Relaxed structures: Pm-3m ScAl3(110) on P42/mnm SnO2(100)

2 cells of ScAl3(110) on 3 of SnO2(100), with [1-10] along [01-1]; the film is strained by +0.9% and −3.8% in the plane and +1.2% along its normal. The learned potential PET-MAD placed the film on the substrate, for up to three pairs of terminations. DFT then relaxed up to 6 Å on each side of the interface, with the rest of the substrate held and the rest of the film rigid, and the same atoms of each slab alone.

The strained slab of Pm-3m ScAl3(110) alone (24 Al and 8 Sc atoms), relaxed in r2SCAN+rVV10:
32
Lattice="3.2048 4.7519 0 -6.4097 4.7519 0 0 0 24" pbc="T T F"
Al -1.136 3.768 6.941
Al -4.34 6.144 6.941
Sc 0.468 6.143 6.916
Sc -2.737 8.519 6.916
Al -0.332 1.392 8.355
Al -3.537 3.768 8.355
Al 1.267 3.766 8.355
Al -1.938 6.142 8.355
Al 0.467 6.143 9.834
Al -2.738 8.519 9.834
Sc -1.135 3.767 9.888
Sc -4.34 6.143 9.888
Al -0.345 1.381 11.282
Al -3.55 3.756 11.282
Al 1.28 3.776 11.282
Al -1.925 6.152 11.282
Al -1.133 3.766 12.765
Al -4.338 6.142 12.765
Sc 0.467 6.142 12.767
Sc -2.737 8.518 12.767
Al -0.349 1.377 14.247
Al -3.554 3.753 14.247
Al 1.285 3.777 14.247
Al -1.92 6.153 14.247
Sc -1.137 3.763 15.64
Sc -4.342 6.139 15.64
Al 0.463 6.141 15.845
Al -2.742 8.517 15.845
Al -0.373 1.331 17.097
Al -3.578 3.707 17.097
Al 1.302 3.819 17.101
Al -1.903 6.195 17.101

The interface (24 Al, 48 O, 8 Sc and 24 Sn atoms), relaxed in r2SCAN+rVV10:
104
Lattice="3.2048 4.7519 0 -6.4097 4.7519 0 0 0 44.8" pbc="T T F"
O -0.001 1.725 6.923
O -3.206 6.477 6.923
O -0.001 6.477 6.923
Sn -1.603 2.321 7.957
Sn -4.808 7.073 7.957
Sn -1.603 7.073 7.957
O -3.205 3.425 8.817
O 0 3.425 8.817
O -3.205 8.177 8.817
O -4.809 5.725 9.475
O -1.604 5.725 9.475
O 1.601 5.725 9.475
Sn -0.001 0.005 10.359
Sn -3.206 4.757 10.359
Sn -0.001 4.757 10.359
O -4.809 3.822 11.267
O -1.604 3.822 11.267
O 1.601 3.822 11.267
O 0 1.451 11.818
O -3.205 6.203 11.818
O 0 6.203 11.818
Sn -1.602 2.376 12.731
Sn 1.602 2.376 12.731
Sn -1.602 7.128 12.731
O -3.205 3.299 13.655
O 0 3.3 13.655
O -3.205 8.052 13.655
O -4.807 5.676 14.184
O -1.602 5.676 14.184
O 1.602 5.676 14.184
Sn 0 0 15.107
Sn -3.205 4.752 15.107
Sn 0 4.752 15.107
O -4.807 3.828 16.031
O -1.602 3.828 16.031
O 1.602 3.828 16.031
O 0 1.452 16.56
O -3.205 6.204 16.56
O 0 6.204 16.56
Sn -1.602 2.376 17.483
Sn 1.602 2.376 17.483
Sn -1.602 7.128 17.483
O -3.205 3.299 18.407
O 0 3.3 18.407
O -3.205 8.052 18.407
O -4.807 5.676 18.936
O -1.602 5.676 18.936
O 1.602 5.676 18.936
Sn 0 0 19.859
Sn -3.205 4.752 19.859
Sn 0 4.752 19.859
O 1.602 3.845 20.804
O -4.802 3.856 20.811
O -1.605 3.856 20.823
O 0.001 1.494 21.275
O -3.196 6.217 21.282
O -0.011 6.218 21.321
Sn -1.591 2.377 22.228
Sn -4.8 7.106 22.223
Sn -1.612 7.135 22.22
O 0.017 3.262 23.237
O -3.199 7.997 23.178
O -3.197 3.216 23.272
O 1.636 5.552 23.534
O -4.814 5.643 23.653
O -1.674 5.682 23.698
Sn -0.02 4.883 24.499
Sn -3.202 9.495 24.614
Sn -3.177 4.686 24.717
O -1.285 3.877 25.707
O 0.489 6.05 25.971
Al -3.808 5.873 27.134
Al -1.338 3.791 27.493
O -5.264 4.986 27.623
Al 0.366 6.255 27.67
Al -3.098 8.277 27.691
Sc -0.243 1.346 29.03
Al 1.059 3.926 28.99
Al -1.967 6.105 29.061
Sc -3.741 3.837 29.17
Al 0.411 6.161 30.533
Al -1.249 3.759 30.556
Al -4.409 6.194 30.641
Al -2.888 8.505 30.614
Al -0.432 1.409 32.031
Al -3.642 3.789 32.063
Sc 1.143 3.791 32.055
Sc -2.009 6.137 32.059
Al -1.227 3.784 33.538
Al 0.364 6.148 33.536
Al -4.432 6.16 33.538
Al -2.841 8.524 33.536
Sc -0.433 1.401 34.93
Sc -3.638 3.777 34.93
Al 1.167 3.779 35.009
Al -2.038 6.155 35.009
Al -1.244 3.776 36.485
Al -4.448 6.152 36.485
Al 0.377 6.16 36.483
Al -2.828 8.536 36.483
Al -0.433 1.408 37.898
Al -3.638 3.784 37.898
Sc 1.168 3.78 37.937
Sc -2.037 6.156 37.937

The strained slab of Pm-3m ScAl3(110) alone (24 Al and 8 Sc atoms), relaxed in r2SCAN+rVV10:
32
Lattice="3.2048 4.7519 0 -6.4097 4.7519 0 0 0 24" pbc="T T F"
Al -1.194 3.878 6.909
Al 0.33 6.155 6.91
Al -4.4 6.255 6.909
Al -2.876 8.531 6.91
Al 1.17 3.829 8.167
Al -2.034 6.205 8.166
Sc -0.432 1.453 8.352
Sc -3.637 3.829 8.352
Al -1.214 3.847 9.745
Al -4.419 6.223 9.745
Al 0.351 6.188 9.745
Al -2.854 8.564 9.745
Al -0.431 1.454 11.207
Al -3.636 3.83 11.207
Sc 1.171 3.83 11.238
Sc -2.033 6.206 11.238
Al -1.225 3.837 12.704
Al -4.43 6.213 12.704
Al 0.365 6.201 12.703
Al -2.84 8.577 12.703
Sc -0.432 1.454 14.096
Sc -3.637 3.83 14.096
Al 1.169 3.832 14.175
Al -2.036 6.208 14.175
Al 0.379 6.212 15.649
Al -2.826 8.588 15.649
Al -1.242 3.829 15.651
Al -4.447 6.205 15.651
Al -0.432 1.46 17.064
Al -3.636 3.836 17.064
Sc 1.169 3.833 17.103
Sc -2.035 6.209 17.103
